Relaxed structures: amorphous SiO2/HfO2 with an oxide layer of 75% Na and 25% Be

Each slab has the added oxide between SiO2 below and HfO2 above. Learned potentials melted, quenched and relaxed it. DFT then relaxed only its middle, for up to 12 steps.

A slab (Be2Hf24Na6O101Si24), relaxed in r2SCAN:
157
Lattice="10.5 0 0 0 10.5 0 0 0 28" pbc="T T F"
O 2.688 8.373 5.233
O 8.114 7.74 5.33
O 5.634 8.903 5.273
O 8.917 5.226 5.565
O 0.233 7.231 5.554
O 9.83 2.774 5.777
O 2.514 5.866 5.903
Si 4.132 8.754 5.935
O 7.098 3.295 5.981
Si 9.237 6.753 5.993
O 1.936 1.716 6.053
Si 1.753 7.309 6.08
Si 7.04 8.724 6.077
O 4.581 2.198 6.243
O 4.945 4.82 6.223
Si 8.638 3.799 6.278
O 7.721 10.191 6.296
O 3.812 10.216 6.543
O 10.269 0.332 6.649
Si 0.407 1.832 6.605
Si 5.612 3.394 6.647
Si 3.354 1.25 6.754
Si 3.883 5.871 6.798
O 4.424 7.41 6.823
Si 8.854 0.055 7.409
O 9.16 6.843 7.616
O 6.888 8.104 7.598
O 1.863 7.658 7.7
O 8.757 3.938 7.905
O 0.353 2.418 8.143
O 3.043 1.366 8.323
O 8.46 1.379 8.259
O 5.71 3.415 8.251
O 3.432 5.638 8.353
Si 8.254 7.881 8.47
O 9.001 9.326 8.453
Si 9.342 2.672 8.736
Si 2.546 6.866 8.978
O 3.405 7.965 9.827
Si 3.111 1.531 9.906
Si 5.548 3.376 9.859
O 7.961 7.4 9.948
Na 8.434 5.158 9.959
O 1.557 6.145 10.005
O 4.117 2.767 10.252
O 9.273 2.777 10.313
O 3.545 0.085 10.473
O 6.626 2.335 10.472
O 1.736 2.004 10.581
O 5.872 4.809 10.639
Si 3.008 9.115 10.944
O 9.949 0.261 10.981
O 1.382 9.081 11.037
O 9.96 5.243 11.357
Si 9.553 1.717 11.537
Si 0.955 5.603 11.465
Si 7.859 7.819 11.55
O 1.956 4.295 11.912
O 6.663 8.81 11.886
Si 0.058 9.519 11.875
O 9.34 8.385 12.004
Si 6.793 2.175 12.089
Si 1.639 2.725 12.052
Na 3.669 6.509 12.12
Si 6.429 5.123 12.214
O 7.539 6.316 12.164
O 3.791 8.787 12.302
O 8.199 1.448 12.404
O 0.108 2.425 12.511
O 1.415 6.675 12.584
O 5.562 1.312 12.667
O 7.009 3.678 12.678
O 2.596 1.889 13.06
O 5.314 5.552 13.252
Hf 5.401 9.719 13.302
O 0.448 10.077 13.327
Be 4.168 1.809 13.586
Be 1.669 6.42 14.038
O 4.048 0.416 14.346
O 4.506 3.051 14.444
O 3.226 6.477 14.475
Na 9.313 7.233 14.516
O 6.927 9.804 14.48
Hf 1.99 0.338 14.551
Na 8.979 0.541 14.627
O 2.211 8.903 14.964
Hf 4.655 4.795 15.093
O 4.893 8.431 15.094
O 0.704 6.213 15.185
O 0.545 1.517 15.316
Si 3.38 7.881 15.316
Na 5.622 1.747 15.971
O 6.216 4.454 16.32
O 8.123 7.942 16.431
Hf 6.536 9.228 16.392
O 3.228 4.679 16.541
O 7.771 0.412 16.639
O 2.603 0.797 16.704
O 3.024 7.371 16.848
Hf 1.308 5.981 17.009
Hf 1.047 2.03 17.131
O 5.284 10.499 17.433
O 0.978 4.021 17.47
O 5.821 7.825 17.827
O 10.189 6.657 17.933
O 10.184 1.179 18.143
O 4.808 2.737 18.193
Hf 6.326 4.13 18.259
Hf 8.38 7.407 18.294
Hf 3.724 0.56 18.39
Hf 8.348 0.709 18.446
Hf 3.255 4.055 18.462
Hf 4.091 7.4 18.586
Na 9.733 4.429 18.748
O 4.864 5.407 18.719
O 2.353 2.218 18.935
O 7.517 2.483 18.919
O 7.635 5.637 18.906
O 3.044 9.249 18.928
O 2.382 5.905 18.954
O 7.879 9.289 18.961
O 3.665 0.538 20.634
O 8.914 0.54 20.633
O 3.66 4.048 20.631
O 8.911 4.04 20.633
O 3.666 7.54 20.631
O 8.915 7.543 20.63
O 1.139 0.542 20.828
O 6.389 0.541 20.825
O 1.135 4.041 20.828
O 6.385 4.042 20.827
O 1.141 7.543 20.823
O 6.39 7.543 20.83
Hf 2.251 2.292 21.117
Hf 7.503 2.292 21.117
Hf 2.254 5.793 21.115
Hf 7.502 5.792 21.116
Hf 2.258 9.293 21.117
Hf 7.507 9.292 21.118
Hf 4.922 0.54 22.215
Hf 10.169 0.539 22.216
Hf 4.915 4.042 22.214
Hf 10.165 4.04 22.217
Hf 4.919 7.542 22.217
Hf 10.172 7.542 22.212
O 0.815 2.291 22.644
O 3.625 2.297 22.586
O 6.065 2.29 22.64
O 8.874 2.292 22.59
O 0.816 5.792 22.638
O 3.622 5.795 22.591
O 6.064 5.79 22.641
O 8.875 5.795 22.587
O 0.822 9.29 22.64
O 3.631 9.291 22.591
O 6.071 9.293 22.642
O 8.881 9.293 22.59

A slab (Be2Hf24Na6O101Si24), relaxed in r2SCAN:
157
Lattice="10.5 0 0 0 10.5 0 0 0 28" pbc="T T F"
O 8.064 9.692 5.13
O 6.904 7.275 5.372
O 8.141 2.042 5.572
O 1.685 6.778 5.641
O 9.667 7.594 5.646
O 1.143 9.414 5.635
O 4.306 6.373 5.768
Si 8.178 8.204 5.836
O 1.596 1.596 5.949
O 2.412 4.269 6.009
Si 8.206 0.493 6.125
Si 0.683 7.931 6.169
O 10.346 3.455 6.324
Si 2.838 5.842 6.295
Si 5.647 7.048 6.424
Si 0.858 0.258 6.517
O 9.749 0.4 6.639
Si 1.409 3.101 6.582
Si 8.802 3.103 6.648
O 8.108 4.556 6.823
O 6.993 0.261 7.22
O 5.395 8.51 7.153
O 7.948 8.412 7.456
O 6.148 6.028 7.572
O 0.767 7.976 7.8
O 2.857 6.079 7.889
Si 6.639 9.309 7.889
O 8.52 2.298 8.045
O 1.36 10.481 8.04
Si 7.375 5.182 8.14
O 1.627 2.932 8.169
Si 0.899 9.18 8.89
O 6.852 3.969 9.074
O 8.29 6.052 9.196
Si 7.753 2.596 9.442
O 3.724 4.226 9.432
Si 3.49 5.86 9.354
O 6.224 9.589 9.376
Si 2.527 3.093 9.486
O 9.909 9.515 9.534
O 4.768 6.789 9.772
O 3.132 1.674 10.019
O 6.805 1.478 10.097
O 1.861 8.913 10.152
O 8.994 2.979 10.445
O 2.392 6.274 10.478
O 1.465 3.667 10.56
Si 8.271 6.324 10.799
Si 6.329 10.384 10.81
Si 9.257 9.3 11.017
Si 5.383 7.301 11.227
O 9.002 7.704 11.186
O 6.75 6.399 11.403
O 7.907 10.116 11.37
O 5.641 8.853 11.545
O 5.032 0.782 11.615
Si 3.444 1.197 11.564
O 9.078 5.237 11.709
Si 1.584 9.225 11.728
Na 5.918 2.967 11.935
Si 9.165 3.604 11.926
O 0.032 9.622 12.026
Si 2.673 6.473 12.06
O 2.544 10.461 12.105
Si 1.683 3.652 12.152
O 4.281 6.668 12.311
O 2.902 2.554 12.406
O 1.917 7.846 12.567
O 0.152 3.289 12.664
O 2.071 5.125 12.748
O 7.972 3.08 12.8
Na 8.687 6.5 14.006
Be 7.367 3.417 14.228
O 5.878 2.846 14.282
Na 6.23 0.353 14.775
Na 0.031 2.267 14.842
O 7.947 4.612 14.948
O 3.673 1.487 14.97
O 3.799 4.361 15.023
Na 5.697 5.773 15.018
O 8.738 8.519 14.97
O 8.613 0.942 15.06
Si 4.482 2.889 15.104
Na 0.569 8.038 15.299
Be 9.009 9.99 15.277
O 1.953 6.548 16.641
O 1.986 9.828 16.643
O 7.154 6.492 16.7
O 9.712 6.455 16.706
O 9.811 9.928 16.712
O 4.66 2.828 16.766
O 2.064 2.956 16.764
O 9.777 2.99 16.799
O 4.457 6.551 16.782
O 4.495 9.854 16.807
O 7.25 9.974 16.823
O 7.263 2.907 16.858
Hf 3.171 1.083 17.007
Hf 8.355 4.7 16.97
Hf 3.114 4.801 17.006
Hf 8.346 8.145 17.042
Hf 8.411 1.26 17.121
Hf 3.173 8.204 17.238
Hf 0.611 2.971 18.291
Hf 0.488 6.435 18.289
Hf 5.809 6.456 18.317
Hf 0.556 9.941 18.3
Hf 5.837 9.958 18.339
O 1.669 1.145 18.443
Hf 5.877 2.933 18.379
O 6.921 4.732 18.502
O 1.661 4.762 18.472
O 6.93 1.189 18.638
O 1.669 8.188 18.594
O 6.893 8.184 18.561
O 4.371 1.19 18.72
O 9.675 1.17 18.748
O 4.363 4.685 18.669
O 9.644 4.739 18.736
O 9.62 8.197 18.71
O 4.382 8.19 18.823
O 5.522 2.949 20.434
O 0.267 2.952 20.426
O 0.271 6.448 20.426
O 5.522 6.442 20.431
O 0.267 9.945 20.425
O 5.516 9.951 20.433
O 2.992 2.948 20.619
O 8.243 2.952 20.63
O 2.995 6.448 20.627
O 8.243 6.452 20.622
O 8.237 9.948 20.617
O 2.991 9.951 20.628
Hf 4.107 1.2 20.917
Hf 9.352 1.198 20.906
Hf 4.109 4.697 20.914
Hf 9.358 4.702 20.911
Hf 4.105 8.2 20.914
Hf 9.356 8.202 20.907
Hf 1.519 2.948 22.01
Hf 6.771 2.949 22.02
Hf 1.519 6.447 22.013
Hf 6.772 6.448 22.015
Hf 1.516 9.948 22.012
Hf 6.77 9.948 22.014
O 0.22 1.198 22.378
O 2.661 1.203 22.438
O 5.473 1.202 22.393
O 7.915 1.194 22.434
O 0.221 4.704 22.388
O 2.663 4.694 22.433
O 5.473 4.698 22.392
O 7.917 4.704 22.439
O 0.224 8.2 22.383
O 2.665 8.198 22.438
O 5.476 8.198 22.384
O 7.918 8.201 22.435

A slab (Be2Hf24Na6O101Si24), relaxed in r2SCAN:
157
Lattice="10.5 0 0 0 10.5 0 0 0 28" pbc="T T F"
O 3.106 8.949 5.193
O 0.48 10.253 5.222
O 5.95 8.423 5.344
O 4.925 0.256 5.673
O 8.492 9.428 5.78
O 8.967 1.576 5.922
Si 4.584 9.181 5.871
Si 1.683 9.349 5.916
O 7.892 6.78 6.019
Si 9.61 0.079 6.1
Si 7.364 8.308 6.188
O 0.907 7.991 6.309
O 6.48 2.259 6.436
O 8.209 4.13 6.612
O 10.202 5.732 6.731
Si 8.014 2.541 6.844
Si 5.309 1.259 6.877
Si 8.597 5.654 6.963
O 3.987 2.076 7.246
O 2.145 10.183 7.228
Si 0.682 6.831 7.388
O 4.511 8.769 7.465
O 10.131 0.107 7.658
O 2.105 6.207 7.759
O 7.072 8.589 7.771
O 5.833 0.377 8.14
Si 1.116 0.447 8.221
O 1.533 2.036 8.206
O 8.243 2.182 8.416
Si 3.064 2.583 8.444
Si 5.747 9.278 8.41
O 3.358 4.165 8.512
O 8.265 6.064 8.513
O 0.012 7.313 8.792
Si 2.675 5.5 9.079
Si 9.008 7.144 9.477
O 1.227 10.381 9.751
O 3.575 2.007 9.862
O 8.538 8.529 9.949
Si 8.421 2.228 10.031
O 3.594 6.496 9.97
O 5.503 9.016 9.985
O 1.572 4.885 10.174
O 9.909 1.602 10.459
O 8.542 3.799 10.502
O 7.293 1.457 10.78
O 9.405 6.305 10.829
Na 0.579 8.242 10.855
Si 0.572 0.674 11.049
Na 8.19 10.057 11.246
Si 3.364 1.582 11.387
Si 9.008 4.925 11.522
Si 4.989 9.348 11.479
O 4.068 0.15 11.573
Si 3.492 6.695 11.589
O 1.781 1.515 11.753
Si 1.381 4.982 11.8
O 1.884 6.585 12.041
O 4.031 8.14 11.982
O 0.132 10.072 12.121
O 10.402 4.58 12.302
O 4.247 5.553 12.404
Na 6.299 2.087 12.505
O 4.078 2.545 12.451
O 6.225 9.471 12.515
O 7.904 5.243 12.649
O 2.302 4.137 12.785
Si 3.984 4.059 13.19
O 5.697 3.961 13.373
Be 10.013 9.938 13.542
O 8.518 10.117 13.516
Si 6.812 4.984 13.807
Si 6.983 10.036 13.864
O 6.261 6.483 14.167
O 6.352 0.889 14.398
Na 2.039 1.026 14.594
O 3.701 4.136 14.827
Na 2.707 6.315 14.784
O 0.302 9.601 14.812
O 6.844 8.867 15.031
O 7.612 4.423 15.072
Na 8.812 6.705 15.119
O 3.953 0.091 15.288
Si 5.832 7.567 15.265
Be 5.155 1.019 15.351
O 4.28 7.857 15.441
O 5.175 2.172 16.448
O 6.548 7.228 16.695
O 1.932 2.781 16.797
Hf 3.847 3.775 16.807
Hf 3.626 9.405 16.828
Hf 0.264 9.525 16.754
O 8.934 0.064 16.889
O 1.937 0.178 16.851
O 9.313 2.819 16.904
O 2.155 5.304 16.904
O 9.236 5.316 16.943
Hf 7.56 4.016 17.009
O 5.601 4.83 17.085
O 9.335 8.035 17.143
O 1.751 8.135 17.21
O 5.644 10.059 17.192
Hf 0.424 4.013 17.401
Hf 7.46 9.176 17.396
O 4.119 7.718 18.174
Hf 5.496 1.283 18.344
O 7.212 2.462 18.305
Hf 2.082 1.438 18.433
Hf 9.082 1.415 18.414
Hf 5.637 6.425 18.425
Hf 2.367 6.605 18.401
Hf 8.997 6.586 18.497
O 3.847 2.548 18.552
O 3.717 0.011 18.792
O 0.275 0.053 18.817
O 7.473 5.213 18.83
O 7.43 0.042 18.944
O 0.385 2.686 18.875
O 3.88 5.292 18.922
O 0.407 5.593 18.876
O 7.347 7.801 18.886
O 2.115 1.206 20.547
O 5.616 1.206 20.551
O 9.117 1.207 20.55
O 2.117 6.458 20.556
O 5.616 6.454 20.553
O 9.12 6.458 20.553
O 2.12 3.93 20.746
O 5.619 3.927 20.747
O 2.12 9.179 20.749
O 5.62 9.177 20.745
O 9.118 9.179 20.747
O 9.12 3.93 20.75
Hf 0.369 5.045 21.038
Hf 3.87 5.044 21.036
Hf 7.369 5.042 21.035
Hf 0.368 10.293 21.032
Hf 3.87 10.291 21.031
Hf 7.37 10.293 21.034
Hf 2.119 2.455 22.133
Hf 5.618 2.455 22.137
Hf 9.119 2.455 22.136
Hf 2.118 7.708 22.141
Hf 5.619 7.706 22.137
Hf 9.118 7.707 22.138
O 0.368 1.16 22.503
O 3.868 1.16 22.501
O 7.369 1.159 22.508
O 0.368 6.412 22.512
O 3.87 6.41 22.509
O 7.369 6.41 22.507
O 0.371 3.601 22.56
O 3.869 3.601 22.561
O 7.367 3.601 22.562
O 0.368 8.854 22.56
O 3.87 8.852 22.561
O 7.367 8.852 22.561

A slab (Be2Hf24Na6O101Si24), relaxed in r2SCAN:
157
Lattice="10.5 0 0 0 10.5 0 0 0 28" pbc="T T F"
O 5.563 3.87 5.247
O 8.309 4.967 5.261
O 2.836 3.386 5.481
O 0.028 6.51 5.52
O 0.514 9.245 5.636
O 0.252 3.848 5.744
O 1.137 1.319 5.938
Si 7.028 4.199 5.948
Si 9.777 5.136 5.982
O 6.629 0.207 6.141
Si 4.324 3.213 6.123
O 9.182 0.542 6.16
O 7.637 2.713 6.157
Si 1.472 2.885 6.217
O 4.456 1.588 6.251
O 4.326 9.26 6.3
Si 0.607 7.782 6.35
Si 0.201 0.11 6.471
Si 5.103 0.162 6.693
Si 7.81 1.194 6.656
O 2.194 7.564 6.668
O 6.644 5.121 7.243
Si 3.623 8.075 7.239
O 4.365 4.037 7.545
O 4.559 6.758 7.453
O 9.522 5.233 7.57
O 10.154 7.907 7.674
O 1.792 2.909 7.809
Si 5.218 5.362 8.012
O 0.399 10.289 8.093
O 5.194 0.178 8.3
O 7.838 1.337 8.258
O 3.38 8.829 8.665
Na 7.53 7.431 8.916
Si 10.381 8.952 8.906
Si 9.409 4.772 9.097
O 8.104 3.862 9.268
Si 4.504 9.745 9.438
Si 1.487 3.026 9.458
O 0.191 3.968 9.519
Si 7.838 2.272 9.568
O 5.547 5.574 9.561
O 8.993 9.112 9.737
O 0.829 8.074 9.893
O 9.358 6.159 9.959
O 5.709 8.759 10.012
O 1.109 1.644 10.204
O 6.371 2.231 10.225
O 9.043 1.659 10.375
O 2.525 3.831 10.456
O 3.862 0.083 10.624
Si 0.061 6.939 10.805
Si 5.24 5.611 11.176
Si 10.355 1.434 11.284
O 1.087 5.885 11.353
O 3.685 5.936 11.423
Si 9.125 9.193 11.429
Si 6.117 8.524 11.603
Si 2.387 4.97 11.657
O 10.205 10.34 11.671
Si 6.21 2.65 11.806
O 5.592 4.201 11.85
O 6.106 6.884 11.771
O 9.768 7.774 11.936
O 7.586 9.14 11.877
Si 4.178 0.206 12.247
O 5.135 1.56 12.387
O 7.625 2.657 12.481
O 5.106 9.336 12.522
O 10.436 2.346 12.558
O 3.002 0.156 13.248
O 2.263 4.643 13.216
O 8.631 0.639 14.131
Hf 8.947 2.501 14.129
Na 1.489 0.999 14.504
Na 5.439 1.703 14.583
Si 2.127 3.93 14.721
Na 6.11 5.478 14.721
Na 2.492 8.861 14.668
O 3.484 3.076 14.829
O 0.548 3.45 14.804
O 7.427 3.576 14.877
O 0.207 9.571 14.996
Na 10.169 6.082 15.13
Be 9.338 10.215 15.1
O 2.175 4.697 16.215
O 1.483 7.162 16.19
O 6.131 7.09 16.285
O 9.179 2.192 16.353
O 8.73 10.036 16.532
O 5.565 2.119 16.635
O 9.051 7.511 16.591
O 1.983 2.147 16.717
O 5.508 4.598 16.679
O 9.14 4.731 16.739
Hf 0.353 8.681 16.837
O 2.346 9.654 16.847
O 5.383 9.652 16.845
Hf 7.306 3.478 16.923
Hf 3.873 3.301 16.982
Hf 0.288 3.354 17.045
Hf 7.224 8.593 17.029
Be 3.82 8.996 17.481
O 3.802 7.392 17.882
Hf 5.534 6.149 18.023
Hf 2.06 6.218 17.958
Hf 9.012 0.831 18.129
Hf 2.08 0.724 18.171
Hf 5.551 0.73 18.155
Hf 9.07 6.178 18.192
O 7.38 1.994 18.317
O 3.814 1.94 18.433
O 0.195 1.975 18.461
O 0.493 4.738 18.516
O 3.7 4.798 18.479
O 0.356 7.266 18.459
O 7.282 7.302 18.545
O 0.252 9.984 18.481
O 7.301 4.784 18.55
O 7.31 9.983 18.625
O 3.829 9.994 18.711
O 2.053 0.649 20.256
O 5.558 0.646 20.255
O 9.056 0.65 20.256
O 2.062 5.899 20.269
O 5.561 5.898 20.269
O 9.063 5.903 20.275
O 2.057 3.372 20.46
O 5.56 3.371 20.458
O 9.059 3.375 20.464
O 2.061 8.619 20.453
O 5.559 8.617 20.454
O 9.06 8.622 20.461
Hf 3.809 4.487 20.749
Hf 0.311 9.737 20.738
Hf 3.81 9.735 20.735
Hf 7.309 9.735 20.739
Hf 0.31 4.49 20.757
Hf 7.309 4.489 20.754
Hf 2.056 1.897 21.844
Hf 5.557 1.897 21.843
Hf 9.056 1.897 21.845
Hf 2.063 7.152 21.851
Hf 5.56 7.151 21.852
Hf 9.062 7.154 21.858
O 0.305 0.602 22.213
O 3.808 0.604 22.207
O 7.306 0.603 22.212
O 0.318 5.856 22.232
O 3.813 5.856 22.224
O 7.31 5.856 22.229
O 0.307 3.044 22.278
O 3.807 3.045 22.273
O 7.306 3.044 22.277
O 0.314 8.3 22.271
O 3.811 8.301 22.272
O 7.308 8.299 22.273

A slab (Be2Hf24Na6O101Si24), relaxed in r2SCAN:
157
Lattice="10.5 0 0 0 10.5 0 0 0 28" pbc="T T F"
O 8.124 0.929 5.336
O 9.106 3.44 5.537
O 7.974 6.078 5.48
O 5.513 0.102 5.649
O 0.269 1.223 5.608
O 7.489 8.835 5.553
Si 9.298 1.867 5.974
Si 7.098 10.354 5.998
O 2.879 0.58 6.148
O 4.642 2.486 6.241
Si 7.268 7.373 6.234
Si 8.251 4.642 6.259
O 5.643 7.14 6.273
O 1.047 9.253 6.413
Si 1.318 0.357 6.529
Si 4.408 0.924 6.533
O 6.774 4.021 6.458
O 4.247 4.987 6.495
O 2.831 7.26 6.592
Si 5.257 3.793 6.927
Si 4.265 6.544 6.916
Si 1.547 7.996 7.319
O 7.22 0.104 7.61
O 9.171 1.807 7.594
O 9.016 5.047 7.648
O 0.276 7.023 7.602
O 8.074 7.434 7.667
O 4.71 0.629 8.123
O 1.049 0.831 8.066
Si 9.333 6.546 8.222
O 5.75 8.758 8.426
O 5.366 3.629 8.54
O 4.401 6.579 8.538
Si 10.263 1.562 8.747
O 2.059 8.61 8.727
Si 6.03 10.327 8.664
O 2.837 3.448 9.1
O 0.196 3.021 9.336
Si 5.16 7.672 9.471
Si 4.336 3.525 9.754
O 9.443 6.435 9.826
O 9.687 0.616 9.97
Na 8.625 4.159 10.045
Si 1.574 3.394 10.124
O 6.286 0.245 10.214
Si 2.555 8.775 10.212
O 6.278 7.077 10.446
O 4.136 8.492 10.438
O 2.213 10.292 10.51
O 4.691 2.219 10.588
O 1.372 4.885 10.72
O 4.338 4.859 10.699
O 7.359 2.687 10.751
O 1.853 7.586 11.024
Si 6.198 1.716 11.063
O 9.592 8.667 11.186
O 1.766 2.298 11.289
Si 9.425 7.07 11.351
Si 9.554 10.335 11.424
Si 1.587 6.154 11.695
Si 1.904 0.75 11.781
O 8.12 6.401 12.028
Si 6.617 7.035 12.063
O 0.428 0.213 12.261
Si 4.262 5.087 12.302
O 0.11 6.453 12.307
O 8.345 0.012 12.438
Na 5.044 9.785 12.557
O 5.89 1.533 12.71
O 2.837 5.857 12.691
O 5.458 6.094 12.734
O 3.108 0.469 12.771
O 6.741 8.442 12.766
O 4.192 3.65 12.976
Be 7.851 9.331 13.425
Si 5.251 2.665 13.759
Na 0.075 8.949 13.943
O 6.259 3.64 14.516
Hf 3.175 0.291 14.8
Na 3.47 7.222 14.826
O 8.539 9.22 14.771
Na 7.754 1.228 14.852
O 1.943 9.16 14.94
O 1.613 1.505 15.022
O 4.501 1.937 14.996
O 4.692 9.296 14.982
Be 0.325 1.262 15.711
O 9.917 2.314 16.34
Na 1.539 3.726 16.306
O 3.804 4.94 16.428
Hf 5.452 3.733 16.509
O 10.12 5.038 16.644
O 6.846 7.811 16.606
O 10.47 10.459 16.558
O 7.109 2.429 16.687
O 7.013 5.005 16.738
O 6.876 10.31 16.735
Hf 8.547 8.948 16.838
O 3.342 10.45 16.846
O 0.036 7.859 16.932
Hf 5.215 9.049 16.932
Hf 1.606 9.079 16.906
Hf 8.658 3.727 17.137
O 3.013 7.679 17.061
O 4.903 2.31 17.908
O 1.623 2.232 18.142
Hf 3.561 6.056 18.144
Hf 6.889 1.136 18.237
Hf 10.279 6.242 18.172
Hf 6.859 6.42 18.209
Hf 10.348 1.188 18.268
O 5.116 7.478 18.343
Hf 3.306 1.227 18.365
O 8.581 7.503 18.364
O 1.661 5.428 18.633
O 8.656 10.269 18.576
O 8.703 2.338 18.657
O 5.235 4.93 18.682
O 1.571 10.167 18.722
O 5.182 10.309 18.702
O 8.65 5.005 18.762
O 3.401 0.921 20.357
O 6.902 0.921 20.359
O 10.402 0.914 20.361
O 3.402 6.172 20.362
O 6.901 6.173 20.365
O 10.405 6.163 20.364
O 10.402 8.887 20.546
O 3.403 3.646 20.558
O 6.906 3.647 20.552
O 10.404 3.638 20.555
O 3.403 8.894 20.559
O 6.901 8.895 20.558
Hf 1.652 4.759 20.847
Hf 5.154 4.763 20.843
Hf 8.656 4.761 20.846
Hf 1.651 10.008 20.839
Hf 5.152 10.011 20.845
Hf 8.653 10.01 20.84
Hf 3.401 2.173 21.943
Hf 6.903 2.177 21.942
Hf 10.402 2.17 21.946
Hf 3.402 7.423 21.948
Hf 6.902 7.426 21.949
Hf 10.402 7.425 21.944
O 1.651 0.878 22.311
O 5.149 0.883 22.314
O 8.651 0.88 22.313
O 1.655 6.13 22.319
O 5.151 6.132 22.317
O 8.653 6.132 22.317
O 1.65 3.32 22.375
O 5.155 3.323 22.367
O 8.653 3.322 22.372
O 1.647 8.572 22.37
O 5.153 8.574 22.376
O 8.656 8.575 22.369

A slab (Be2Hf24Na6O101Si24), relaxed in r2SCAN:
157
Lattice="10.5 0 0 0 10.5 0 0 0 28" pbc="T T F"
O 7.371 4.934 5.295
O 4.651 5.591 5.267
O 1.428 1.684 5.542
O 9.384 2.866 5.537
O 2.756 3.813 5.503
O 6.246 7.569 5.482
O 9.777 0.232 5.806
Si 6.162 5.963 5.784
O 4.251 1.66 5.969
Si 10.389 1.69 6.111
O 6.855 2.518 6.147
Si 8.045 3.649 6.123
Si 3.29 5.213 6.086
O 2.093 6.323 6.098
O 6.211 10.37 6.108
Si 2.782 2.344 6.191
O 8.3 8.687 6.255
O 0.492 8.458 6.445
Si 6.706 8.83 6.428
Si 5.757 1.38 6.582
Si 9.676 9.382 6.69
Si 1.117 7.121 7.136
O 6.214 5.723 7.389
O 8.59 4.231 7.563
O 3.717 4.89 7.616
O 10.267 6.33 7.622
O 10.495 1.789 7.742
O 2.528 2.356 7.81
O 6.161 8.542 7.925
O 5.701 1.542 8.195
O 9.468 9.701 8.261
O 0.676 4.146 8.427
Si 9.78 4.975 8.389
Si 5.046 5.304 8.421
O 2.06 7.514 8.408
Si 1.121 2.605 8.584
O 5.736 4.103 9.21
O 4.752 6.658 9.252
Si 5.834 7.859 9.379
Si 5.584 2.534 9.502
Si 9.832 9.833 9.826
O 9.268 5.191 9.899
Si 1.622 7.791 9.986
O 0.808 9.175 10.046
O 3.143 0.064 10.096
O 1.429 2.159 10.077
O 4.102 2.472 10.108
O 6.969 7.233 10.342
O 5.275 9.119 10.256
O 9.537 0.726 10.45
Si 2.864 1.59 10.549
O 6.708 2.133 10.599
O 8.87 8.773 10.598
Na 7.304 0.017 10.678
O 0.792 6.59 10.735
O 2.944 8.06 10.892
Si 3.851 9.391 10.962
Si 9.987 5.736 11.244
Si 7.943 7.848 11.516
O 2.662 1.619 12.132
O 8.89 6.625 12.069
Na 0.277 0.783 12.203
Si 6.84 2.308 12.26
O 10.408 4.566 12.294
O 4.088 9.933 12.482
O 5.473 3.03 12.679
O 8.171 3.186 12.704
O 7.265 8.654 12.705
O 7.034 0.825 12.858
Si 3.185 0.547 13.26
Si 9.591 3.616 13.422
Be 6.988 9.914 13.634
O 10.477 2.298 13.787
O 1.805 0.006 13.884
O 4.677 5.637 14.066
O 3.719 1.561 14.39
Hf 4.574 3.604 14.373
Na 1.044 5.63 14.434
Na 7.375 5.664 14.418
O 9.429 4.484 14.758
O 2.506 3.771 14.92
Na 7.549 1.708 14.985
Hf 1.558 1.889 15.038
O 6.342 3.708 15.142
O 6.889 10.019 15.172
Si 4.289 6.633 15.298
O 4.741 8.183 15.318
Na 2.126 8.942 15.609
O 2.743 6.424 15.7
O 1.277 0.653 16.518
O 0.777 3.082 16.584
O 5.042 5.905 16.615
Hf 5.7 9.541 16.708
O 4.488 0.612 16.791
O 8.007 2.797 16.845
O 4.33 3.429 16.75
O 7.912 5.485 16.83
Hf 2.431 4.443 16.938
O 0.667 5.592 16.859
Hf 6.294 4.138 17.119
Hf 9.583 4.219 17.087
O 6.442 7.936 17.806
O 1.658 8.544 17.791
O 9.509 7.926 17.943
O 4.118 8.732 17.973
Be 2.788 9.454 18.147
Hf 0.852 1.57 18.281
Hf 4.285 1.835 18.273
Hf 0.701 7 18.327
Hf 8.003 1.527 18.447
O 2.512 2.911 18.408
Hf 7.982 6.833 18.355
Hf 4.622 6.884 18.372
O 6.508 0.136 18.526
O 6.126 2.736 18.57
O 9.761 2.861 18.594
O 2.81 5.774 18.602
O 9.671 0.355 18.794
O 2.678 0.325 18.858
O 6.178 5.518 18.862
O 9.603 5.465 18.855
O 0.95 1.476 20.47
O 4.444 1.474 20.464
O 7.953 1.478 20.462
O 0.95 6.725 20.466
O 4.447 6.725 20.466
O 7.951 6.728 20.463
O 0.948 4.203 20.66
O 4.445 4.204 20.655
O 7.947 4.206 20.656
O 0.95 9.451 20.658
O 4.446 9.454 20.662
O 7.95 9.457 20.658
Hf 6.198 0.071 20.949
Hf 6.196 5.323 20.949
Hf 9.697 5.322 20.949
Hf 2.697 0.072 20.955
Hf 9.701 0.074 20.951
Hf 2.696 5.323 20.951
Hf 4.446 2.737 22.045
Hf 7.947 2.736 22.044
Hf 0.948 7.987 22.049
Hf 4.447 7.986 22.05
Hf 7.949 7.989 22.046
Hf 0.947 2.738 22.051
O 2.699 1.449 22.424
O 6.198 1.447 22.415
O 9.698 1.448 22.421
O 2.697 6.698 22.421
O 6.199 6.698 22.418
O 9.698 6.699 22.418
O 2.697 3.89 22.477
O 6.194 3.887 22.471
O 9.695 3.889 22.475
O 2.696 9.139 22.482
O 6.198 9.139 22.475
O 9.698 9.141 22.475
